Relaxed structures from a DFT study of interstitial Fe at the 90° Shockley partial in Si (Fd-3m)

They can include metastable forms and reference structures, such as a clean host or a free molecule. Learned potentials proposed many of the starting structures, and made any amorphous part.

The defect in the dipole's cell (FeSi576, charge +1, net moment 3 μB), relaxed in r2SCAN:
577
Lattice="18.8433 -18.9121 -0.0004 21.0148 18.9121 -0.0003 0 0 15.3992" pbc="T T T"
Si 16.427 -13.019 0.033
Si 23.078 -12.993 0.045
Si 18.648 -12.223 0.031
Si 25.251 -12.159 0.042
Si 11.924 -9.859 0.026
Si 25.223 -9.825 -0.001
Si 9.708 -5.786 0.046
Si 32.929 6.648 0.04
Si 26.251 9.067 0.008
Si 21.787 9.845 0.002
Si 28.49 9.867 0.037
Si 15.173 12.158 0.047
Si 21.761 12.205 0.035
Si 17.352 12.966 0.041
Si 23.973 12.998 0.044
Si 21.002 -16.155 0.09
Si 16.507 -15.383 0.057
Si 7.476 -6.649 0.05
Si 9.7 -3.37 0.066
Si 31.773 -2.856 0.139
Si 5.072 -2.746 0.101
Si 37.837 -0.42 0.085
Si 35.497 0.339 0.06
Si 35.293 2.712 0.052
Si 8.645 2.899 0.13
Si 30.636 3.444 0.121
Si 4.335 3.567 0.097
Si 30.679 5.84 0.073
Si 17.27 15.31 0.095
Si 23.878 15.357 0.08
Si 19.428 16.151 0.07
Si 2.484 0.402 0.174
Si 4.741 -0.392 0.252
Si 9.093 0.621 0.529
Si 31.164 -0.614 0.592
Si 11.361 0.629 1.426
Si 28.956 -0.648 1.546
Si 15.745 -0.399 1.701
Si 13.151 -3.476 1.827
Si 19.892 -3.55 1.847
Si 28.603 -2.935 1.847
Si 15.451 -2.745 1.828
Si 22.125 -2.743 1.85
Si 22.355 -0.39 1.813
Si 18.008 0.389 1.771
Si 24.584 0.422 1.8
Si 18.28 2.737 1.829
Si 11.772 2.911 1.789
Si 20.515 3.543 1.847
Si 13.986 3.596 1.811
Si 21.934 -9.857 1.923
Si 15.288 -9.847 1.925
Si 28.518 -9.798 1.88
Si 17.52 -9.064 1.918
Si 24.131 -9.051 1.919
Si 30.736 -6.791 1.884
Si 17.555 -6.7 1.882
Si 24.149 -6.711 1.886
Si 13.087 -5.858 1.88
Si 19.787 -5.909 1.88
Si 26.352 -5.948 1.871
Si 26.398 -3.617 1.85
Si 24.931 2.763 1.867
Si 27.217 3.526 1.896
Si 14.048 5.935 1.852
Si 20.628 5.901 1.879
Si 27.313 5.896 1.916
Si 16.256 6.695 1.875
Si 22.858 6.698 1.891
Si 9.683 6.798 1.869
Si 16.282 9.038 1.913
Si 22.899 9.06 1.922
Si 11.902 9.805 1.881
Si 18.481 9.836 1.921
Si 25.128 9.852 1.936
Si 17.663 -16.158 1.988
Si 19.867 -15.362 1.998
Si 13.08 -13.026 1.966
Si 19.769 -13.006 1.962
Si 15.307 -12.22 1.955
Si 21.969 -12.21 1.962
Si 10.812 -9.028 1.956
Si 10.829 -6.622 1.958
Si 32.912 -5.981 1.969
Si 6.322 -5.882 1.98
Si 32.853 -3.647 2.042
Si 6.252 -3.511 2.012
Si 34.984 -2.774 2.006
Si 8.472 -2.647 2.026
Si 38.94 0.389 2.019
Si 31.927 2.68 2.031
Si 5.436 2.769 2.031
Si 34.159 3.512 1.989
Si 7.564 3.662 2.042
Si 7.504 5.993 1.973
Si 29.571 6.659 1.987
Si 29.6 9.055 1.971
Si 18.451 12.186 1.959
Si 25.111 12.221 1.964
Si 20.642 12.999 1.959
Si 20.541 15.357 1.995
Si 22.735 16.152 2.005
Si 1.366 -0.406 2.059
Si 34.559 -0.434 2.102
Si 5.814 0.424 2.195
Si 8.091 -0.31 2.387
Si 32.289 0.344 2.373
Si 12.377 -0.304 3.422
Si 28.005 0.322 3.517
Si 14.671 0.404 3.602
Si 12.03 -2.647 3.743
Si 19.063 -0.405 3.717
Si 25.722 -0.4 3.657
Si 21.307 0.407 3.741
Si 14.992 2.749 3.73
Si 10.77 3.759 3.74
Si 18.633 -9.848 3.848
Si 25.221 -9.828 3.848
Si 14.167 -9.053 3.847
Si 20.848 -9.055 3.844
Si 27.419 -9.054 3.808
Si 14.197 -6.671 3.81
Si 20.879 -6.697 3.81
Si 27.423 -6.734 3.798
Si 29.642 -6.055 3.8
Si 16.452 -5.907 3.802
Si 23.094 -5.894 3.808
Si 29.646 -3.751 3.783
Si 16.55 -3.544 3.762
Si 23.193 -3.538 3.778
Si 18.81 -2.757 3.769
Si 25.412 -2.746 3.766
Si 28.377 2.667 3.778
Si 21.59 2.756 3.777
Si 17.215 3.532 3.757
Si 23.844 3.558 3.794
Si 17.321 5.887 3.794
Si 23.958 5.918 3.82
Si 10.776 6.064 3.782
Si 12.995 6.739 3.784
Si 19.536 6.687 3.807
Si 26.207 6.698 3.84
Si 19.575 9.043 3.839
Si 13.001 9.059 3.807
Si 15.198 9.83 3.84
Si 21.786 9.847 3.848
Si 20.995 -16.155 3.929
Si 16.544 -15.356 3.916
Si 16.447 -12.996 3.885
Si 23.075 -12.995 3.892
Si 18.663 -12.208 3.883
Si 25.249 -12.161 3.891
Si 11.928 -9.851 3.879
Si 7.477 -6.644 3.903
Si 9.71 -5.786 3.895
Si 9.702 -3.37 3.915
Si 5.073 -2.744 3.944
Si 35.344 2.754 3.923
Si 30.711 3.388 3.934
Si 4.33 3.565 3.941
Si 30.708 5.805 3.907
Si 32.943 6.661 3.891
Si 26.25 9.073 3.863
Si 28.489 9.873 3.893
Si 15.172 12.164 3.883
Si 21.761 12.207 3.877
Si 17.347 12.991 3.879
Si 23.973 13.001 3.89
Si 17.251 15.344 3.919
Si 23.88 15.36 3.922
Si 19.425 16.156 3.924
Si 31.774 -2.879 3.983
Si 37.927 -0.402 3.982
Si 2.466 0.4 3.987
Si 35.662 0.395 3.996
Si 8.644 2.899 3.979
Si 4.73 -0.39 4.08
Si 31.328 -0.601 4.401
Si 9.097 0.622 4.377
Si 29.073 -0.613 5.34
Si 11.362 0.63 5.276
Si 15.739 -0.399 5.558
Si 22.414 -0.39 5.647
Si 17.998 0.391 5.635
Si 24.677 0.406 5.609
Si 11.771 2.912 5.64
Si 28.519 -9.798 5.73
Si 30.742 -6.788 5.732
Si 17.559 -6.694 5.733
Si 24.165 -6.695 5.736
Si 13.087 -5.855 5.731
Si 19.793 -5.904 5.732
Si 26.372 -5.926 5.719
Si 26.438 -3.588 5.692
Si 13.15 -3.475 5.678
Si 19.9 -3.545 5.699
Si 28.652 -2.895 5.687
Si 15.45 -2.744 5.68
Si 22.136 -2.739 5.7
Si 18.274 2.739 5.683
Si 24.965 2.754 5.702
Si 20.508 3.544 5.702
Si 27.263 3.497 5.709
Si 13.985 3.598 5.664
Si 14.047 5.938 5.707
Si 20.625 5.9 5.73
Si 16.256 6.696 5.722
Si 22.853 6.703 5.745
Si 9.682 6.798 5.719
Si 11.903 9.808 5.732
Si 17.696 -16.143 5.845
Si 13.09 -13.014 5.82
Si 19.785 -12.993 5.814
Si 15.318 -12.211 5.808
Si 21.982 -12.199 5.813
Si 15.294 -9.84 5.777
Si 21.946 -9.845 5.774
Si 17.526 -9.057 5.77
Si 10.815 -9.024 5.807
Si 24.142 -9.038 5.769
Si 10.829 -6.619 5.809
Si 32.924 -5.991 5.817
Si 6.319 -5.875 5.828
Si 34.181 3.526 5.846
Si 27.332 5.877 5.75
Si 7.503 5.993 5.823
Si 29.591 6.638 5.82
Si 16.283 9.038 5.757
Si 29.608 9.043 5.814
Si 22.897 9.065 5.772
Si 18.481 9.84 5.763
Si 25.124 9.858 5.787
Si 18.454 12.193 5.792
Si 25.11 12.226 5.812
Si 20.649 12.995 5.805
Si 20.554 15.35 5.834
Si 19.892 -15.348 5.851
Si 32.875 -3.66 5.878
Si 6.251 -3.505 5.859
Si 35.005 -2.771 5.854
Si 8.472 -2.646 5.873
Si 1.43 -0.4 5.915
Si 39.045 0.412 5.878
Si 31.96 2.66 5.886
Si 5.431 2.77 5.878
Si 7.561 3.662 5.89
Si 22.746 16.151 5.851
Si 34.636 -0.422 5.97
Si 5.806 0.423 6.031
Si 8.087 -0.308 6.229
Si 32.363 0.325 6.253
Si 12.369 -0.305 7.274
Si 28.078 0.359 7.326
Si 25.782 -0.394 7.503
Si 14.66 0.404 7.454
Si 27.434 -6.724 7.646
Si 29.654 -6.043 7.649
Si 29.678 -3.736 7.629
Si 16.554 -3.541 7.612
Si 23.213 -3.528 7.626
Si 18.817 -2.754 7.619
Si 25.44 -2.736 7.611
Si 12.026 -2.647 7.594
Si 19.09 -0.404 7.562
Si 21.352 0.403 7.58
Si 14.989 2.747 7.58
Si 28.405 2.694 7.629
Si 21.603 2.755 7.62
Si 17.21 3.536 7.609
Si 23.86 3.548 7.628
Si 10.768 3.761 7.59
Si 17.318 5.892 7.645
Si 10.775 6.067 7.634
Si 12.992 6.748 7.637
Si 16.461 -12.984 7.737
Si 23.082 -12.988 7.745
Si 18.676 -12.199 7.735
Si 25.255 -12.154 7.743
Si 11.932 -9.844 7.73
Si 18.641 -9.84 7.699
Si 25.228 -9.82 7.699
Si 14.171 -9.047 7.698
Si 20.857 -9.047 7.695
Si 27.426 -9.044 7.658
Si 14.2 -6.667 7.661
Si 20.89 -6.689 7.661
Si 7.474 -6.643 7.747
Si 16.455 -5.903 7.653
Si 23.106 -5.885 7.657
Si 9.707 -5.784 7.745
Si 23.964 5.912 7.662
Si 19.534 6.688 7.654
Si 26.214 6.687 7.674
Si 32.954 6.67 7.743
Si 19.576 9.042 7.682
Si 12.998 9.072 7.663
Si 26.252 9.067 7.705
Si 15.204 9.822 7.688
Si 21.787 9.847 7.698
Si 28.488 9.874 7.73
Si 15.188 12.152 7.726
Si 21.765 12.205 7.726
Si 17.363 12.978 7.722
Si 23.976 13.001 7.74
Si 17.286 15.328 7.75
Si 21.006 -16.149 7.786
Si 16.568 -15.343 7.769
Si 9.697 -3.369 7.766
Si 31.825 -2.913 7.837
Si 5.077 -2.743 7.796
Si 38.018 -0.399 7.81
Si 2.509 0.409 7.845
Si 35.788 0.416 7.801
Si 35.375 2.764 7.77
Si 8.64 2.901 7.829
Si 30.74 3.394 7.777
Si 4.338 3.571 7.795
Si 30.721 5.812 7.755
Si 23.885 15.359 7.772
Si 19.453 16.151 7.764
Si 4.756 -0.387 7.936
Si 9.083 0.622 8.227
Si 31.434 -0.646 8.308
Si 11.352 0.628 9.126
Si 29.097 -0.629 9.159
Si 15.741 -0.398 9.401
Si 26.44 -3.588 9.547
Si 13.149 -3.474 9.528
Si 19.91 -3.541 9.547
Si 28.658 -2.895 9.532
Si 15.449 -2.744 9.528
Si 22.15 -2.735 9.548
Si 22.447 -0.388 9.499
Si 18.003 0.391 9.471
Si 24.728 0.403 9.464
Si 18.279 2.74 9.529
Si 24.966 2.755 9.547
Si 11.768 2.91 9.489
Si 20.515 3.546 9.545
Si 27.254 3.503 9.549
Si 13.982 3.595 9.512
Si 15.298 -9.834 9.628
Si 21.949 -9.842 9.626
Si 28.523 -9.785 9.583
Si 17.53 -9.053 9.62
Si 24.147 -9.033 9.62
Si 30.746 -6.754 9.594
Si 17.564 -6.691 9.583
Si 24.172 -6.691 9.587
Si 13.086 -5.855 9.581
Si 19.798 -5.9 9.581
Si 26.381 -5.923 9.57
Si 14.047 5.933 9.553
Si 20.626 5.904 9.577
Si 27.327 5.882 9.595
Si 16.254 6.698 9.575
Si 22.858 6.7 9.589
Si 29.579 6.663 9.649
Si 9.685 6.808 9.572
Si 16.283 9.04 9.612
Si 22.898 9.062 9.62
Si 11.902 9.833 9.591
Si 18.487 9.826 9.609
Si 25.127 9.853 9.634
Si 18.466 12.171 9.633
Si 17.696 -16.144 9.704
Si 19.892 -15.346 9.708
Si 13.103 -13.005 9.671
Si 19.786 -12.991 9.668
Si 15.328 -12.203 9.659
Si 21.984 -12.195 9.665
Si 10.813 -9.022 9.656
Si 10.828 -6.617 9.659
Si 32.949 -6.015 9.665
Si 6.32 -5.88 9.678
Si 32.93 -3.695 9.721
Si 6.248 -3.508 9.713
Si 35.052 -2.795 9.681
Si 8.469 -2.646 9.726
Si 34.817 -0.428 9.736
Si 39.094 0.417 9.721
Si 31.991 2.693 9.735
Si 5.436 2.773 9.732
Si 34.211 3.537 9.697
Si 7.564 3.666 9.743
Si 7.507 5.999 9.675
Si 29.602 9.059 9.653
Si 25.109 12.222 9.663
Si 20.655 12.989 9.655
Si 20.565 15.344 9.683
Si 22.754 16.15 9.702
Si 1.463 -0.398 9.762
Si 5.805 0.426 9.898
Si 32.612 0.397 10.046
Si 8.084 -0.309 10.088
Fe 30.593 -0.706 11.019
Si 12.371 -0.304 11.122
Si 14.665 0.404 11.3
Si 28.162 0.356 11.272
Si 12.026 -2.646 11.443
Si 19.081 -0.404 11.4
Si 25.827 -0.413 11.367
Si 21.336 0.405 11.409
Si 14.991 2.747 11.428
Si 10.769 3.759 11.44
Si 25.242 -9.8 11.55
Si 14.167 -9.051 11.548
Si 20.853 -9.05 11.546
Si 27.444 -9.009 11.51
Si 14.198 -6.67 11.511
Si 20.888 -6.691 11.51
Si 27.464 -6.674 11.503
Si 16.452 -5.906 11.502
Si 23.106 -5.886 11.507
Si 29.685 -5.941 11.509
Si 29.71 -3.586 11.527
Si 16.552 -3.543 11.459
Si 23.215 -3.529 11.477
Si 18.813 -2.755 11.463
Si 25.448 -2.745 11.472
Si 28.386 2.713 11.47
Si 21.602 2.756 11.466
Si 17.214 3.535 11.456
Si 23.86 3.55 11.475
Si 17.32 5.89 11.495
Si 23.964 5.913 11.51
Si 10.776 6.064 11.482
Si 12.995 6.74 11.483
Si 19.536 6.69 11.506
Si 26.214 6.687 11.525
Si 19.575 9.046 11.539
Si 13.002 9.061 11.505
Si 15.203 9.824 11.547
Si 21.788 9.845 11.549
Si 21.008 -16.149 11.641
Si 16.547 -15.357 11.629
Si 16.45 -12.998 11.591
Si 23.088 -12.981 11.596
Si 18.666 -12.206 11.588
Si 25.262 -12.14 11.593
Si 11.929 -9.847 11.58
Si 18.636 -9.846 11.55
Si 7.474 -6.646 11.599
Si 9.707 -5.785 11.596
Si 9.697 -3.369 11.616
Si 31.925 -2.83 11.648
Si 38.083 -0.407 11.649
Si 35.881 0.394 11.621
Si 35.353 2.725 11.635
Si 30.682 3.459 11.581
Si 4.341 3.575 11.647
Si 30.699 5.853 11.576
Si 32.942 6.666 11.586
Si 26.251 9.066 11.556
Si 28.489 9.869 11.583
Si 15.185 12.156 11.597
Si 21.763 12.204 11.581
Si 17.376 12.942 11.561
Si 23.974 12.999 11.593
Si 17.307 15.276 11.579
Si 23.88 15.358 11.628
Si 19.462 16.139 11.614
Si 5.073 -2.745 11.651
Si 2.485 0.405 11.722
Si 8.643 2.899 11.68
Si 4.741 -0.39 11.8
Si 9.089 0.621 12.08
Si 32.568 -0.582 12.322
Si 11.357 0.628 12.977
Si 15.742 -0.399 13.249
Si 22.412 -0.392 13.324
Si 28.94 -0.449 13.338
Si 18.004 0.391 13.317
Si 24.677 0.403 13.285
Si 11.771 2.91 13.339
Si 28.52 -9.794 13.429
Si 30.739 -6.776 13.428
Si 17.549 -6.709 13.431
Si 24.177 -6.681 13.437
Si 13.085 -5.855 13.43
Si 19.785 -5.913 13.428
Si 26.387 -5.898 13.427
Si 19.896 -3.551 13.392
Si 26.467 -3.553 13.414
Si 13.15 -3.475 13.376
Si 15.45 -2.744 13.377
Si 22.133 -2.742 13.391
Si 34.736 -0.601 13.38
Si 18.28 2.739 13.377
Si 24.959 2.752 13.395
Si 20.515 3.545 13.393
Si 27.249 3.502 13.414
Si 13.986 3.595 13.361
Si 14.049 5.933 13.402
Si 20.627 5.903 13.427
Si 27.325 5.88 13.449
Si 16.257 6.695 13.426
Si 22.858 6.7 13.439
Si 9.683 6.802 13.418
Si 11.901 9.816 13.424
Si 19.783 -12.996 13.516
Si 15.272 -12.26 13.505
Si 21.982 -12.196 13.514
Si 15.27 -9.874 13.476
Si 21.95 -9.841 13.474
Si 17.507 -9.079 13.468
Si 10.811 -9.024 13.506
Si 24.148 -9.027 13.47
Si 10.828 -6.619 13.508
Si 32.921 -5.993 13.529
Si 6.32 -5.881 13.53
Si 35.078 -2.905 13.519
Si 28.682 -2.804 13.456
Si 34.062 3.399 13.534
Si 34.045 5.815 13.511
Si 7.505 5.995 13.523
Si 29.581 6.648 13.514
Si 16.284 9.038 13.466
Si 29.602 9.048 13.51
Si 22.898 9.062 13.472
Si 18.483 9.836 13.47
Si 25.127 9.852 13.484
Si 18.456 12.187 13.505
Si 25.109 12.222 13.514
Si 20.65 12.99 13.512
Si 20.551 15.344 13.546
Si 17.69 -16.153 13.554
Si 19.888 -15.352 13.557
Si 32.886 -3.661 13.612
Si 6.249 -3.51 13.564
Si 8.47 -2.647 13.577
Si 1.419 -0.404 13.646
Si 39.025 0.4 13.623
Si 31.711 2.684 13.577
Si 5.436 2.77 13.583
Si 7.564 3.663 13.592
Si 22.742 16.149 13.561
Si 5.806 0.423 13.75
Si 31.111 0.388 13.839
Si 8.086 -0.31 13.939
Si 12.375 -0.305 14.972
Si 14.668 0.403 15.15
Si 19.08 -0.406 15.248
Si 27.81 0.379 15.212
Si 27.424 -6.731 15.349
Si 29.643 -6.058 15.35
Si 16.551 -3.545 15.308
Si 23.184 -3.544 15.325
Si 18.813 -2.757 15.313
Si 25.399 -2.75 15.323
Si 12.028 -2.647 15.293
Si 25.599 -0.396 15.266
Si 21.336 0.404 15.26
Si 14.993 2.747 15.278
Si 21.599 2.755 15.316
Si 17.216 3.533 15.306
Si 23.856 3.549 15.327
Si 10.77 3.76 15.289
Si 17.322 5.888 15.345
Si 10.776 6.065 15.331
Si 12.994 6.743 15.33
Si 18.624 -9.86 15.397
Si 14.162 -9.058 15.396
Si 20.841 -9.062 15.392
Si 27.42 -9.051 15.357
Si 14.196 -6.675 15.358
Si 20.874 -6.703 15.358
Si 16.45 -5.909 15.35
Si 23.089 -5.898 15.356
Si 29.658 -3.755 15.358
Si 28.311 2.703 15.376
Si 23.963 5.912 15.361
Si 19.537 6.689 15.357
Si 26.213 6.688 15.379
Si 19.575 9.046 15.391
Si 12.998 9.064 15.352
Si 15.198 9.825 15.394
